Relaxed structures: Fm-3m Al(100) on C2/m Ni3Sn4(001)

3 cells of Al(100) on 1 of Ni3Sn4(001), with [001] along [010]; the film is strained by +1.7% and +1.6% in the plane and −1.6% along its normal. The learned potential PET-MAD placed the film on the substrate, for up to three pairs of terminations. DFT then relaxed up to 6 Å on each side of the interface, with the rest of the substrate held and the rest of the film rigid, and the same atoms of each slab alone.

The interface (Al18Ni9Sn12), relaxed in r2SCAN+rVV10:
39
Lattice="4.0406 0 0 -2.0203 6.0676 0 0 0 38.4" pbc="T T F"
Sn 2.02 2.15 6.72
Ni 0 0.564 6.807
Sn -0.002 5.04 7.179
Ni -0.001 2.737 8.228
Sn 0 0.365 9.254
Sn 2.019 3.193 9.777
Ni 0 4.867 9.944
Ni 2.02 5.277 11.577
Sn 2.02 0.915 11.693
Sn 0 3.708 12.324
Ni 0 1.363 13.266
Sn 2.02 5.085 14.207
Sn 2.02 1.81 14.838
Ni 0 3.517 14.954
Ni 2.025 3.902 16.602
Sn 0.005 5.617 16.66
Sn 0.004 2.387 17.381
Ni 0.004 0.025 18.212
Sn 2.025 3.791 19.259
Sn 2.025 0.392 19.758
Ni 0.009 2.239 20.19
Al 0.005 4.33 21.698
Al 2.031 2.409 21.818
Al 0.005 0.443 21.919
Al 2.025 4.42 23.723
Al 2.024 0.399 23.834
Al 0.01 2.426 23.888
Al 0.009 0.374 25.845
Al 2.02 2.415 25.842
Al 0.009 4.439 25.818
Al 2.028 0.383 27.874
Al 0.007 2.405 27.874
Al 2.028 4.428 27.874
Al 0.009 0.382 29.86
Al 2.029 2.405 29.86
Al 0.009 4.427 29.86
Al 2.029 0.381 31.864
Al 0.009 2.403 31.864
Al 2.03 4.426 31.864

The strained slab of Fm-3m Al(100) alone (Al18), relaxed in r2SCAN+rVV10:
18
Lattice="4.0406 0 0 -2.0203 6.0676 0 0 0 23.04" pbc="T T F"
Al 0.009 0.413 6.496
Al 2.029 2.436 6.496
Al 0.009 4.458 6.496
Al 2.029 0.413 8.48
Al 0.009 2.436 8.48
Al 2.029 4.459 8.48
Al 0.008 0.414 10.499
Al 2.029 2.436 10.499
Al 0.008 4.459 10.499
Al 2.028 0.414 12.516
Al 0.007 2.436 12.516
Al 2.028 4.459 12.516
Al 0.009 0.413 14.503
Al 2.029 2.436 14.503
Al 0.009 4.458 14.503
Al 2.03 0.412 16.507
Al 0.009 2.434 16.507
Al 2.03 4.457 16.507
